Relaxed structures: Fm-3m Ag(111) on I4/mcm Ba3SiO5(112)

11 cells of Ag(111) on 1 of Ba3SiO5(112), with [2-31] along [11-1]; the film is strained by +1.8% and −3.5% in the plane and +0.8% along its normal. The learned potential PET-MAD placed the film on the substrate, for up to three pairs of terminations. DFT then relaxed up to 6 Å on each side of the interface, with the rest of the substrate held and the rest of the film rigid, and the same atoms of each slab alone.

The strained slab of Fm-3m Ag(111) alone (Ag55), relaxed in r2SCAN+rVV10:
55
Lattice="7.6082 0 0 0 10.2555 0 0 0 23.04" pbc="T T F"
Ag 3.571 0.305 6.779
Ag 0.807 1.237 6.778
Ag 5.648 2.167 6.778
Ag 2.88 3.103 6.777
Ag 0.114 4.037 6.78
Ag 4.957 4.962 6.781
Ag 2.19 5.897 6.777
Ag 7.031 6.83 6.78
Ag 4.262 7.762 6.777
Ag 1.496 8.696 6.779
Ag 6.336 9.626 6.781
Ag 5.21 0.566 9.159
Ag 2.445 1.5 9.159
Ag 7.287 2.431 9.158
Ag 4.52 3.363 9.157
Ag 1.752 4.296 9.157
Ag 6.594 5.228 9.161
Ag 3.828 6.159 9.158
Ag 1.061 7.092 9.158
Ag 5.902 8.024 9.159
Ag 3.135 8.957 9.158
Ag 0.369 9.889 9.159
Ag 6.851 0.821 11.521
Ag 4.084 1.753 11.521
Ag 1.318 2.686 11.521
Ag 6.159 3.618 11.521
Ag 3.393 4.55 11.521
Ag 0.626 5.483 11.521
Ag 5.468 6.415 11.521
Ag 2.701 7.347 11.521
Ag 7.543 8.28 11.521
Ag 4.776 9.212 11.521
Ag 2.009 10.144 11.521
Ag 3.645 0.148 13.881
Ag 0.878 1.08 13.881
Ag 5.72 2.012 13.881
Ag 2.953 2.945 13.881
Ag 0.187 3.877 13.881
Ag 5.028 4.809 13.881
Ag 2.262 5.742 13.881
Ag 7.103 6.674 13.881
Ag 4.337 7.606 13.881
Ag 1.57 8.539 13.881
Ag 6.411 9.471 13.881
Ag 5.279 0.413 16.263
Ag 2.512 1.345 16.263
Ag 7.354 2.278 16.263
Ag 4.587 3.21 16.263
Ag 1.821 4.142 16.263
Ag 6.662 5.075 16.263
Ag 3.895 6.007 16.263
Ag 1.129 6.939 16.263
Ag 5.971 7.872 16.263
Ag 3.204 8.804 16.263
Ag 0.437 9.736 16.263
